Relaxed structures: V(110) on LaScO3(010) (orthorhombic perovskite structure)

The metal film is strained to fit the substrate, and the learned potential PET-MAD placed it. DFT then relaxed the substrate's upper half and the film's two nearest planes, with the rest of the film rigid.

The interface (24 La, 72 O, 24 Sc and 60 V atoms), relaxed in r2SCAN+rVV10:
180
Lattice="5.6646 5.7757 0 -11.3291 5.7757 0 0 0 35.0561" pbc="T T F"
Sc -2.924 2.979 5.5
Sc 2.74 2.979 5.5
Sc -2.924 8.755 5.5
O 1.393 1.767 5.837
O -4.271 7.543 5.837
O 1.393 7.543 5.837
O -3.883 4.508 5.894
O 1.782 4.508 5.894
O -3.883 10.283 5.894
O -2.118 2.675 7.278
O -7.783 8.45 7.278
O -2.118 8.45 7.278
La -5.485 3.242 7.424
La 0.179 3.242 7.424
La -8.633 6.034 7.429
La -2.969 6.034 7.429
La 2.696 6.034 7.429
La -5.485 9.017 7.424
O -6.37 5.476 7.501
O -0.705 5.476 7.501
O 4.959 5.476 7.501
O 1.191 1.709 8.992
O -4.006 4.567 9.017
O 1.659 4.567 9.017
O -4.473 7.485 8.992
O 1.191 7.485 8.992
O -4.006 10.343 9.017
Sc -5.719 5.791 9.402
Sc -0.055 5.791 9.402
Sc 5.61 5.791 9.402
Sc -2.798 2.889 9.463
Sc -8.463 8.665 9.463
Sc -2.798 8.665 9.463
O -1.674 1.208 9.883
O -6.839 4.072 9.923
O -1.174 4.072 9.923
O -7.339 6.984 9.883
O -1.674 6.984 9.883
O -6.839 9.847 9.923
O -3.376 3.058 11.447
O 2.289 3.058 11.447
O -3.375 8.834 11.447
La -0.055 2.636 11.471
La -8.449 5.53 11.47
La -2.785 5.53 11.47
La 2.88 5.53 11.47
O -10.779 5.961 11.461
O -5.114 5.961 11.461
O 0.55 5.961 11.461
La -5.719 8.411 11.471
La -0.055 8.411 11.471
O -1.675 1.18 13.063
O -6.822 4.068 13.063
O -1.158 4.068 13.063
O -7.339 6.956 13.063
O -1.675 6.956 13.063
O -6.822 9.844 13.063
Sc 0 0 13.481
Sc -2.832 2.888 13.481
Sc 2.832 2.888 13.481
Sc -5.665 5.776 13.481
Sc 0 5.776 13.481
Sc -2.832 8.664 13.481
O 1.168 1.695 13.931
O -4.002 4.587 13.889
O 1.658 4.581 13.9
O -4.497 7.473 13.913
O 1.171 7.469 13.92
O -4 10.358 13.908
O -2.271 2.712 15.511
La -5.611 3.144 15.483
La 0.066 3.146 15.486
O -6.234 5.593 15.529
O -0.577 5.607 15.522
O 5.086 5.585 15.511
La -8.55 6.026 15.485
La -2.922 6.024 15.484
La 2.746 6.04 15.48
O -7.941 8.486 15.521
O -2.271 8.487 15.543
La -5.589 8.888 15.495
O -4.039 4.566 17.007
O 1.632 4.585 17.009
O -4.479 7.446 17.043
O 1.121 7.485 17.105
O -3.991 10.398 17.074
O 1.142 1.704 17.173
Sc -2.885 2.9 17.533
Sc 2.824 2.914 17.546
Sc -5.634 5.778 17.544
Sc 0 5.782 17.502
Sc 5.632 5.764 17.465
Sc -2.86 8.615 17.608
O -1.701 1.178 17.978
O -1.185 4.096 18.021
O -7.311 6.983 17.997
O -6.83 4.089 18.148
O -1.661 6.95 18.149
O -6.832 9.864 18.066
La -8.544 5.49 19.423
La -0.033 2.626 19.468
O -3.505 3.181 19.472
O 2.149 3.28 19.472
O -4.928 6.028 19.533
O 0.684 5.956 19.527
O -3.611 9.004 19.466
La 3.045 5.463 19.619
O -10.889 5.978 19.553
La 0.002 8.314 19.625
La -2.656 5.37 19.734
La -5.78 8.399 19.724
O -7.318 6.699 21.112
Sc -5.694 5.524 21.304
O -1.043 3.875 21.375
Sc 0.324 5.315 21.377
Sc -11.245 5.765 21.49
O -6.933 10.025 21.527
O -1.584 1.251 21.711
O -1.312 6.584 21.699
O -5.573 3.562 21.952
V -7.841 6.397 22.94
V -0.489 2.564 22.969
V -3.024 1.933 23.069
V -1.744 4.83 23.093
V 3.659 5.55 23.122
V -2.655 7.175 23.134
V -0.13 7.55 23.12
V 2.115 2.901 23.17
V -6.281 9.145 23.212
V -3.773 9.471 23.237
V -4.21 4.219 23.322
V -6.982 4.053 23.356
V -5.124 6.849 23.516
V 1.28 5.309 23.629
V -10.259 6.112 23.659
V -1.182 1.172 25.195
V -2.325 3.424 25.184
V 0.245 3.821 25.238
V 2.982 4.201 25.25
V -0.839 6.14 25.206
V -7.181 7.701 25.181
V 1.488 1.668 25.288
V -4.941 3.056 25.269
V -8.696 5.033 25.291
V -6.078 5.368 25.28
V -3.419 5.742 25.258
V 1.882 6.588 25.322
V -4.549 8.107 25.282
V -1.924 8.446 25.259
V -5.737 10.383 25.258
V -3.07 2.104 27.295
V -0.426 2.49 27.295
V 2.217 2.875 27.295
V -6.846 4.03 27.295
V -4.203 4.415 27.295
V -1.559 4.8 27.295
V 1.084 5.185 27.295
V 3.728 5.57 27.295
V -10.623 5.955 27.295
V -7.979 6.34 27.295
V -5.336 6.725 27.295
V -2.692 7.11 27.295
V -0.049 7.495 27.295
V -6.469 9.035 27.295
V -3.825 9.42 27.295
V -1.182 1.142 29.399
V 1.462 1.527 29.399
V -4.958 3.067 29.399
V -2.315 3.452 29.399
V 0.329 3.837 29.399
V 2.972 4.222 29.399
V -8.735 4.992 29.399
V -6.091 5.377 29.399
V -3.448 5.762 29.399
V -0.804 6.147 29.399
V 1.839 6.532 29.399
V -7.224 7.688 29.399
V -4.581 8.073 29.399
V -1.937 8.458 29.399
V -5.713 10.383 29.399

The substrate's slab alone (24 La, 72 O and 24 Sc atoms), relaxed in r2SCAN+rVV10:
120
Lattice="5.6646 5.7757 0 -11.3291 5.7757 0 0 0 35.0561" pbc="T T F"
Sc -2.924 2.979 5.5
Sc 2.74 2.979 5.5
Sc -2.924 8.755 5.5
O 1.393 1.767 5.837
O -4.271 7.543 5.837
O 1.393 7.543 5.837
O -3.883 4.508 5.894
O 1.782 4.508 5.894
O -3.883 10.283 5.894
O -2.118 2.675 7.278
O -7.783 8.45 7.278
O -2.118 8.45 7.278
La -5.485 3.242 7.424
La 0.179 3.242 7.424
La -8.633 6.034 7.429
La -2.969 6.034 7.429
La 2.696 6.034 7.429
La -5.485 9.017 7.424
O -6.37 5.476 7.501
O -0.705 5.476 7.501
O 4.959 5.476 7.501
O 1.191 1.709 8.992
O -4.006 4.567 9.017
O 1.659 4.567 9.017
O -4.473 7.485 8.992
O 1.191 7.485 8.992
O -4.006 10.343 9.017
Sc -5.719 5.791 9.402
Sc -0.055 5.791 9.402
Sc 5.61 5.791 9.402
Sc -2.798 2.889 9.463
Sc -8.463 8.665 9.463
Sc -2.798 8.665 9.463
O -1.674 1.208 9.883
O -6.839 4.072 9.923
O -1.174 4.072 9.923
O -7.339 6.984 9.883
O -1.674 6.984 9.883
O -6.839 9.847 9.923
O -3.376 3.058 11.447
O 2.289 3.058 11.447
O -3.375 8.834 11.447
La -0.055 2.636 11.471
La -8.449 5.53 11.47
La -2.785 5.53 11.47
La 2.88 5.53 11.47
O -10.779 5.961 11.461
O -5.114 5.961 11.461
O 0.55 5.961 11.461
La -5.719 8.411 11.471
La -0.055 8.411 11.471
O -1.675 1.18 13.063
O -6.822 4.068 13.063
O -1.158 4.068 13.063
O -7.339 6.956 13.063
O -1.675 6.956 13.063
O -6.822 9.844 13.063
Sc 0 0 13.481
Sc -2.832 2.888 13.481
Sc 2.832 2.888 13.481
Sc -5.665 5.776 13.481
Sc 0 5.776 13.481
Sc -2.832 8.664 13.481
O 1.161 1.703 13.913
O -3.987 4.594 13.88
O 1.666 4.599 13.866
O -4.517 7.49 13.911
O 1.164 7.478 13.892
O -3.993 10.366 13.891
O -2.288 2.728 15.529
La -5.585 3.103 15.503
La 0.046 3.159 15.513
O -6.212 5.597 15.488
O -0.521 5.61 15.548
O 5.083 5.595 15.492
La -2.846 5.969 15.499
La 2.728 6.022 15.493
La -8.572 6.081 15.457
O -2.256 8.416 15.496
O -7.953 8.545 15.475
La -5.613 8.903 15.499
O 1.605 4.555 17.018
O -4 10.344 17.023
O 1.176 1.672 17.092
O -4.014 4.604 17.052
O 1.189 7.425 17.052
O -4.475 7.43 17.203
Sc -5.684 5.763 17.41
Sc -0.025 0.021 17.452
Sc -2.77 8.59 17.522
Sc -2.892 2.864 17.619
Sc 2.788 2.945 17.557
Sc 0.064 5.785 17.609
O -7.306 7.006 17.721
O -6.778 4.072 17.904
O -1.189 4.104 18.04
O -1.624 6.913 18.046
O -6.844 9.888 17.958
O -1.666 1.18 18.091
La -8.449 5.538 19.176
O -10.704 5.826 19.449
La -5.57 8.464 19.415
O -3.328 8.955 19.443
O 2.248 3.127 19.52
O -3.619 3.287 19.473
La -0.076 2.587 19.603
La -2.742 5.408 19.635
La 3.275 5.379 19.802
O 0.905 6.057 19.833
La -0.198 8.49 19.762
O -5.865 6.135 20.069
O -1.076 4.186 20.985
O -1.489 6.851 21.078
O -6.305 9.753 21.161
O -0.96 1.027 21.268
Sc -10.848 5.535 21.43
Sc -0.11 5.688 21.481
O -8.66 5.71 21.57
O -6.103 3.846 21.766
Sc -6.675 5.571 21.804

The substrate's slab alone (24 La, 72 O and 24 Sc atoms), relaxed in r2SCAN+rVV10:
120
Lattice="5.6646 5.7757 0 -11.3291 5.7757 0 0 0 35.0561" pbc="T T F"
Sc -2.924 2.979 5.5
Sc 2.74 2.979 5.5
Sc -2.924 8.755 5.5
O 1.393 1.767 5.837
O -4.271 7.543 5.837
O 1.393 7.543 5.837
O -3.883 4.508 5.894
O 1.782 4.508 5.894
O -3.883 10.283 5.894
O -2.118 2.675 7.278
O -7.783 8.45 7.278
O -2.118 8.45 7.278
La -5.485 3.242 7.424
La 0.179 3.242 7.424
La -8.633 6.034 7.429
La -2.969 6.034 7.429
La 2.696 6.034 7.429
La -5.485 9.017 7.424
O -6.37 5.476 7.501
O -0.705 5.476 7.501
O 4.959 5.476 7.501
O 1.191 1.709 8.992
O -4.006 4.567 9.017
O 1.659 4.567 9.017
O -4.473 7.485 8.992
O 1.191 7.485 8.992
O -4.006 10.343 9.017
Sc -5.719 5.791 9.402
Sc -0.055 5.791 9.402
Sc 5.61 5.791 9.402
Sc -2.798 2.889 9.463
Sc -8.463 8.665 9.463
Sc -2.798 8.665 9.463
O -1.674 1.208 9.883
O -6.839 4.072 9.923
O -1.174 4.072 9.923
O -7.339 6.984 9.883
O -1.674 6.984 9.883
O -6.839 9.847 9.923
O -3.376 3.058 11.447
O 2.289 3.058 11.447
O -3.375 8.834 11.447
La -0.055 2.636 11.471
La -8.449 5.53 11.47
La -2.785 5.53 11.47
La 2.88 5.53 11.47
O -10.779 5.961 11.461
O -5.114 5.961 11.461
O 0.55 5.961 11.461
La -5.719 8.411 11.471
La -0.055 8.411 11.471
O -1.675 1.18 13.063
O -6.822 4.068 13.063
O -1.158 4.068 13.063
O -7.339 6.956 13.063
O -1.675 6.956 13.063
O -6.822 9.844 13.063
Sc 0 0 13.481
Sc -2.832 2.888 13.481
Sc 2.832 2.888 13.481
Sc -5.665 5.776 13.481
Sc 0 5.776 13.481
Sc -2.832 8.664 13.481
O 1.153 1.713 13.89
O -3.986 4.601 13.873
O 1.678 4.601 13.873
O -4.512 7.488 13.89
O 1.153 7.489 13.89
O -3.986 10.376 13.873
O -2.284 2.701 15.498
La -5.62 3.132 15.486
La 0.045 3.132 15.486
O -6.207 5.603 15.512
O -0.543 5.603 15.512
O 5.122 5.603 15.512
La -8.552 6.025 15.483
La -2.887 6.025 15.483
La 2.777 6.025 15.483
O -7.949 8.477 15.498
O -2.284 8.477 15.498
La -5.62 8.907 15.486
O -4.008 4.589 17.029
O 1.657 4.589 17.029
O -4.008 10.365 17.029
O 1.157 1.677 17.072
O -4.507 7.453 17.072
O 1.157 7.453 17.072
Sc -11.295 5.772 17.495
Sc -5.63 5.772 17.495
Sc 0.034 5.772 17.495
Sc -2.889 2.871 17.555
Sc 2.776 2.871 17.555
Sc -2.889 8.647 17.555
O -6.84 4.096 17.941
O -1.175 4.096 17.941
O -6.84 9.871 17.941
O -1.641 1.177 17.966
O -7.306 6.953 17.966
O -1.641 6.953 17.966
La -0.139 2.628 19.528
O -3.539 3.187 19.455
O 2.125 3.187 19.455
La -8.317 5.421 19.533
La -2.653 5.421 19.533
La 3.012 5.421 19.533
La -5.803 8.404 19.528
La -0.139 8.404 19.528
O -3.54 8.962 19.455
O -10.615 5.987 19.678
O -4.951 5.987 19.678
O 0.714 5.987 19.678
O -1.438 1.119 21.12
O -6.716 4.155 21.062
O -1.052 4.155 21.062
O -7.102 6.895 21.12
O -1.438 6.895 21.12
O -6.716 9.931 21.062
Sc -5.756 5.683 21.456
Sc -0.091 5.683 21.456
Sc 5.573 5.683 21.456

The strained film alone (60 V atoms), relaxed in r2SCAN+rVV10:
60
Lattice="5.6646 5.7757 0 -11.3291 5.7757 0 0 0 35.0561" pbc="T T F"
V -1.715 1.193 23.843
V 0.928 1.579 23.843
V -5.492 3.119 23.843
V -2.848 3.504 23.843
V -0.205 3.889 23.843
V 2.439 4.274 23.843
V -9.268 5.044 23.843
V -6.625 5.429 23.843
V -3.981 5.814 23.843
V -1.338 6.199 23.843
V 1.306 6.584 23.843
V -7.758 7.739 23.843
V -5.114 8.124 23.843
V -2.471 8.509 23.843
V -6.247 10.435 23.843
V 0.173 0.231 25.755
V -3.604 2.156 25.755
V -0.96 2.542 25.755
V 1.683 2.927 25.755
V -7.38 4.082 25.755
V -4.737 4.467 25.755
V -2.093 4.852 25.755
V 0.55 5.237 25.755
V 3.194 5.622 25.755
V -8.513 6.392 25.755
V -5.87 6.777 25.755
V -3.226 7.162 25.755
V -0.583 7.547 25.755
V -7.003 9.087 25.755
V -4.359 9.472 25.755
V -1.714 1.194 27.786
V 0.929 1.579 27.786
V -5.49 3.119 27.786
V -2.847 3.504 27.786
V -0.204 3.889 27.786
V 2.44 4.274 27.786
V -9.267 5.045 27.786
V -6.623 5.43 27.786
V -3.98 5.815 27.786
V -1.336 6.2 27.786
V 1.307 6.585 27.786
V -7.756 7.74 27.786
V -5.113 8.125 27.786
V -2.469 8.51 27.786
V -6.246 10.435 27.786
V 0.174 0.232 29.89
V -3.602 2.157 29.89
V -0.959 2.542 29.89
V 1.685 2.927 29.89
V -7.379 4.082 29.89
V -4.735 4.467 29.89
V -2.092 4.852 29.89
V 0.552 5.237 29.89
V 3.195 5.622 29.89
V -8.512 6.392 29.89
V -5.868 6.777 29.89
V -3.225 7.162 29.89
V -0.581 7.547 29.89
V -7.001 9.088 29.89
V -4.358 9.473 29.89
